Relaxed crystal structures

InCr2O4 (Fd-3m), relaxed in r2SCAN:
{"group": "Fd-3m", "origin": 2, "cell": {"a": 8.684}, "sites": [["In", "8a", 0.125, 0.125, 0.125], ["Cr", "16d", 0.5, 0.5, 0.5], ["O", "32e", 0.2675, 0.2675, 0.2675]]}

NaCr2O3 (P-3m1), relaxed in r2SCAN:
{"group": "P-3m1", "cell": {"a": 3.025, "c": 7.789}, "sites": [["Na", "1a", 0, 0, 0], ["Cr", "2d", "2/3", "1/3", 0.335], ["O", "2d", "1/3", "2/3", 0.2041], ["O", "1b", 0, 0, 0.5]]}

Cr3ReO8 (Cmmm), relaxed in r2SCAN:
{"group": "Cmmm", "cell": {"a": 6.293, "b": 6.403, "c": 5.971}, "sites": [["Re", "2a", 0, 0, 0], ["Cr", "2d", 0, 0, 0.5], ["Cr", "4l", 0, 0.5, 0.2575], ["O", "4g", 0.2999, 0, 0], ["O", "4h", 0.302, 0, 0.5], ["O", "8n", 0, 0.194, 0.2451]]}

Cr3OsO8 (Cmmm), relaxed in r2SCAN:
{"group": "Cmmm", "cell": {"a": 6.275, "b": 6.406, "c": 5.921}, "sites": [["Os", "2a", 0, 0, 0], ["Cr", "2d", 0, 0, 0.5], ["Cr", "4l", 0, 0.5, 0.2556], ["O", "4g", 0.3041, 0, 0], ["O", "4h", 0.3017, 0, 0.5], ["O", "8n", 0, 0.1975, 0.2454]]}

Cr3TcO8 (Cmmm), relaxed in r2SCAN:
{"group": "Cmmm", "cell": {"a": 6.286, "b": 6.359, "c": 5.936}, "sites": [["Tc", "2a", 0, 0, 0], ["Cr", "2d", 0, 0, 0.5], ["Cr", "4l", 0, 0.5, 0.2557], ["O", "4g", 0.304, 0, 0], ["O", "4h", 0.3027, 0, 0.5], ["O", "8n", 0, 0.1963, 0.2497]]}

Cr3ReO8 (P2/m), relaxed in r2SCAN:
{"group": "P2/m", "cell": {"a": 8.929, "b": 2.995, "c": 4.488, "beta": 90.89}, "sites": [["Re", "1a", 0, 0, 0], ["Cr", "1d", 0.5, 0, 0], ["Cr", "2n", 0.265, 0.5, 0.4941], ["O", "2m", 0.1517, 0, 0.2963], ["O", "2m", 0.6468, 0, 0.3099], ["O", "2n", 0.0987, 0.5, 0.8012], ["O", "2n", 0.598, 0.5, 0.8131]]}

Cr3IrO8 (Cmmm), relaxed in r2SCAN:
{"group": "Cmmm", "cell": {"a": 6.271, "b": 6.296, "c": 5.943}, "sites": [["Ir", "2a", 0, 0, 0], ["Cr", "2d", 0, 0, 0.5], ["Cr", "4l", 0, 0.5, 0.254], ["O", "4g", 0.3087, 0, 0], ["O", "4h", 0.3033, 0, 0.5], ["O", "8n", 0, 0.1982, 0.2559]]}

Cr3OsO8 (C2/m), relaxed in r2SCAN:
{"group": "C2/m", "cell": {"a": 8.99, "b": 5.914, "c": 4.482, "beta": 91.13}, "sites": [["Os", "2a", 0, 0, 0], ["Cr", "2b", 0, 0.5, 0], ["Cr", "4f", 0.25, 0.25, 0.5], ["O", "4i", 0.1527, 0, 0.3006], ["O", "4i", 0.6517, 0, 0.3044], ["O", "8j", 0.0981, 0.2451, 0.8013]]}

Cr3OsO8 (Pmmm), relaxed in r2SCAN:
{"group": "Pmmm", "cell": {"a": 6.243, "b": 6.302, "c": 3.013}, "sites": [["Os", "1a", 0, 0, 0], ["Cr", "1f", 0.5, 0.5, 0], ["Cr", "1d", 0.5, 0, 0.5], ["Cr", "1g", 0, 0.5, 0.5], ["O", "2i", 0.3006, 0, 0], ["O", "2k", 0.195, 0.5, 0], ["O", "2n", 0, 0.1949, 0.5], ["O", "2p", 0.5, 0.3024, 0.5]]}
